Relaxed surfaces of Sr2MgWO6 (I4/m)

Miller indices refer to the conventional cell with roughly a = 5.6 Å, c = 8.0 Å. A slab's termination, or an adsorbate's site, needn't be the most stable one. Unless it was free, the lattice is the bulk crystal's, which may come from another functional.

A (001) slab (3 Mg, 18 O, 6 Sr and 3 W atoms), relaxed in r2SCAN+rVV10 with the first 10 atoms held:
30
Lattice="5.5504 0 0 0 5.5504 0 0 0 25.4012" pbc="T T F"
Sr 2.775 0 11.741
Sr 0 2.775 11.741
O 2.775 2.775 11.673
O 0 0 11.809
W 0 0 13.728
O 1.536 1.143 13.728
O 4.407 1.536 13.728
Mg 2.775 2.775 13.728
O 1.143 4.015 13.728
O 4.015 4.407 13.728
O 0 0 7.617
O 2.775 2.775 7.811
Sr 2.775 0 7.872
Sr 0 2.775 7.872
Mg 0 0 9.652
O 3.91 1.238 9.756
O 1.238 1.64 9.756
W 2.775 2.775 9.75
O 4.313 3.91 9.756
O 1.64 4.313 9.756
O 0 0 15.662
O 2.775 2.775 15.713
Sr 2.775 0 15.803
Sr 0 2.775 15.803
W 2.775 2.775 17.525
Mg 0 0 17.71
O 4.076 1.435 17.693
O 1.435 1.474 17.693
O 1.474 4.115 17.693
O 4.115 4.076 17.693

A (001) slab (3 Mg, 18 O, 6 Sr and 3 W atoms), relaxed in r2SCAN+rVV10:
30
Lattice="5.5504 0 0 0 5.5504 0 0 0 27.3199" pbc="T T F"
O 2.775 2.775 7.721
Sr 0 2.775 8.049
O 4.164 1.429 9.622
O 1.352 1.463 9.635
W 2.775 2.775 9.554
O 1.387 4.122 9.622
O 4.199 4.088 9.635
Mg 0 0 9.837
O 2.775 2.775 11.539
Sr 2.775 0 11.578
Sr 0 2.775 11.672
O 0 0 11.754
W 0 0 13.66
O 1.557 1.111 13.66
O 4.439 1.56 13.66
Mg 2.775 2.775 13.66
O 1.112 3.991 13.66
O 3.993 4.44 13.66
O 0 0 15.566
Sr 0 2.775 15.648
Sr 2.775 0 15.742
O 2.775 2.775 15.781
Mg 0 0 17.483
O 4.164 1.429 17.698
O 1.352 1.463 17.685
O 1.387 4.122 17.698
O 4.199 4.088 17.685
W 2.775 2.775 17.766
Sr 0 2.775 19.271
O 2.775 2.775 19.599

A (001) slab (5 Mg, 30 O, 10 Sr and 5 W atoms), relaxed in r2SCAN+rVV10 with the first 20 atoms held:
50
Lattice="5.5504 0 0 0 5.5504 0 0 0 33.3478" pbc="T T F"
W 0 0 13.728
O 1.536 1.143 13.728
O 4.407 1.536 13.728
Mg 2.775 2.775 13.728
O 1.143 4.015 13.728
O 4.015 4.407 13.728
O 0 0 15.647
Sr 2.775 0 15.715
Sr 0 2.775 15.715
O 2.775 2.775 15.782
Mg 0 0 17.701
O 3.919 1.24 17.701
O 1.24 1.632 17.701
W 2.775 2.775 17.701
O 4.311 3.919 17.701
O 1.632 4.311 17.701
O 2.775 2.775 19.62
Sr 2.775 0 19.688
Sr 0 2.775 19.688
O 0 0 19.756
O 0 0 7.625
O 2.775 2.775 7.818
Sr 2.775 0 7.879
Sr 0 2.775 7.879
Mg 0 0 9.659
O 3.903 1.232 9.765
O 1.232 1.647 9.765
W 2.775 2.775 9.756
O 4.319 3.903 9.765
O 1.647 4.319 9.765
O 2.775 2.775 11.679
O 0 0 11.809
Sr 2.775 0 11.763
Sr 0 2.775 11.763
Mg 2.775 2.775 21.618
W 0 0 21.683
O 1.549 1.127 21.681
O 4.424 1.549 21.681
O 1.127 4.001 21.681
O 4.001 4.424 21.681
O 0 0 23.605
O 2.775 2.775 23.638
Sr 2.775 0 23.746
Sr 0 2.775 23.746
W 2.775 2.775 25.45
O 4.078 1.437 25.627
O 1.437 1.473 25.627
O 1.473 4.113 25.627
O 4.113 4.078 25.627
Mg 0 0 25.653
